Relaxed structures from a DFT study of the Σ13 (320)[001] symmetric tilt grain boundary in fcc Rh

They can include metastable forms and reference structures, such as a clean host or a free molecule. Learned potentials proposed many of the starting structures, and made any amorphous part.

One form of the boundary (Rh44), relaxed in r2SCAN:
{"group": "Cmcm", "cell": {"a": 3.801, "b": 13.703, "c": 23.824}, "sites": [["Rh", "4c", 0, 0.0155, 0.75], ["Rh", "4c", 0, 0.2202, 0.75], ["Rh", "8f", 0, 0.0569, 0.6245], ["Rh", "8f", 0, 0.0954, 0.5131], ["Rh", "8f", 0, 0.132, 0.0964], ["Rh", "8f", 0, 0.1732, 0.2001], ["Rh", "8f", 0, 0.2496, 0.6411], ["Rh", "8f", 0, 0.2889, 0.532], ["Rh", "8f", 0, 0.3275, 0.0786], ["Rh", "8f", 0, 0.3698, 0.1921], ["Rh", "8f", 0, 0.4444, 0.669], ["Rh", "8f", 0, 0.4816, 0.5554]]}

One form of the boundary (Rh90), relaxed in r2SCAN:
90
Lattice="7.6012 0 0 1.9003 6.8517 0 0 0 24.435" pbc="T T T"
Rh 2.849 6.321 0.194
Rh 6.653 6.325 0.189
Rh 0.951 2.108 0.665
Rh 4.748 2.104 0.674
Rh 4.754 4.747 1.264
Rh 8.551 4.744 1.273
Rh 2.849 0.527 1.749
Rh 6.653 0.531 1.744
Rh 6.654 3.188 2.214
Rh 2.848 3.171 2.324
Rh 2.855 5.793 2.839
Rh 6.65 5.792 2.867
Rh 0.984 1.586 3.288
Rh 4.716 1.595 3.285
Rh 4.762 4.219 3.923
Rh 8.542 4.212 3.935
Rh 4.761 6.849 4.433
Rh 8.544 6.815 4.4
Rh 6.648 2.574 4.669
Rh 2.855 2.679 4.995
Rh 2.859 5.305 5.499
Rh 6.65 5.173 5.641
Rh 0.926 1.132 5.847
Rh 4.775 1.089 5.847
Rh 6.639 2.795 7.078
Rh 1.433 3.712 7.078
Rh 4.233 3.655 7.078
Rh 4.736 6.403 7.078
Rh 8.572 6.445 7.078
Rh 0.926 1.132 8.308
Rh 4.775 1.089 8.308
Rh 6.65 5.173 8.515
Rh 2.859 5.305 8.656
Rh 2.855 2.679 9.161
Rh 6.648 2.574 9.486
Rh 4.761 6.849 9.723
Rh 8.544 6.815 9.755
Rh 4.762 4.219 10.233
Rh 8.542 4.212 10.221
Rh 0.984 1.586 10.868
Rh 4.716 1.595 10.871
Rh 2.855 5.793 11.317
Rh 6.65 5.792 11.288
Rh 2.848 3.171 11.831
Rh 6.654 3.188 11.942
Rh 2.849 0.527 12.407
Rh 6.653 0.531 12.411
Rh 4.754 4.747 12.892
Rh 8.551 4.744 12.883
Rh 0.951 2.108 13.49
Rh 4.748 2.104 13.481
Rh 2.849 6.321 13.962
Rh 6.653 6.325 13.966
Rh 2.848 3.663 14.431
Rh 6.654 3.681 14.542
Rh 2.852 1.06 15.085
Rh 6.647 1.059 15.056
Rh 4.786 5.256 15.502
Rh 8.517 5.266 15.505
Rh 4.739 2.633 16.141
Rh 0.96 2.639 16.152
Rh 0.958 0.037 16.618
Rh 4.741 0.003 16.65
Rh 2.854 4.278 16.887
Rh 6.647 4.172 17.212
Rh 6.643 1.547 17.717
Rh 2.852 1.679 17.858
Rh 8.576 5.719 18.065
Rh 4.727 5.763 18.065
Rh 0.93 0.406 19.295
Rh 4.766 0.449 19.295
Rh 8.068 3.139 19.295
Rh 5.269 3.197 19.295
Rh 2.862 4.056 19.295
Rh 8.576 5.719 20.526
Rh 4.727 5.763 20.526
Rh 2.852 1.679 20.732
Rh 6.643 1.547 20.874
Rh 6.647 4.172 21.378
Rh 2.854 4.278 21.704
Rh 4.741 0.003 21.94
Rh 0.958 0.037 21.973
Rh 0.96 2.639 22.439
Rh 4.739 2.633 22.45
Rh 4.786 5.256 23.088
Rh 8.517 5.266 23.085
Rh 2.852 1.06 23.506
Rh 6.647 1.059 23.534
Rh 6.654 3.681 24.049
Rh 2.848 3.663 24.159

The cleaved cell (Rh44, net moment 3.4 μB), relaxed in r2SCAN with forces of up to 0.12 eV/Å left:
44
Lattice="3.8006 0 0 -1.9003 6.8517 0 0 0 36.8238" pbc="T T F"
Rh 2.851 1.054 7.07
Rh 0.951 5.283 7.557
Rh 0.951 2.643 8.021
Rh -0.949 6.836 8.484
Rh -0.949 4.191 8.975
Rh 2.851 1.59 9.57
Rh 0.951 5.82 10.076
Rh 0.951 3.188 10.632
Rh 0.951 0.551 11.156
Rh -0.949 4.742 11.628
Rh 2.851 2.114 12.199
Rh 0.951 6.315 12.677
Rh 0.951 3.676 13.243
Rh 0.951 1.06 13.773
Rh -0.949 5.236 14.223
Rh 2.851 2.646 14.894
Rh 2.851 0.02 15.288
Rh 0.951 4.201 15.94
Rh 0.951 1.652 16.493
Rh -0.949 5.826 16.685
Rh 2.851 3.209 17.847
Rh 2.851 0.415 17.879
Rh -0.949 5.781 19.064
Rh 0.951 1.634 19.273
Rh 0.951 4.182 19.824
Rh 2.851 0.004 20.476
Rh 2.851 2.638 20.899
Rh -0.949 5.235 21.532
Rh 0.951 1.058 21.97
Rh 0.951 3.673 22.522
Rh 0.951 6.314 23.081
Rh 2.851 2.107 23.574
Rh -0.949 4.733 24.146
Rh 0.951 0.527 24.629
Rh 0.951 3.173 25.149
Rh 0.951 5.828 25.682
Rh 2.851 1.618 26.185
Rh -0.949 4.242 26.74
Rh 0.951 0.019 27.259
Rh 0.951 2.627 27.825
Rh 0.951 5.266 28.346
Rh 2.851 1.078 28.8
Rh -0.949 3.711 29.259
Rh -0.949 6.335 29.754
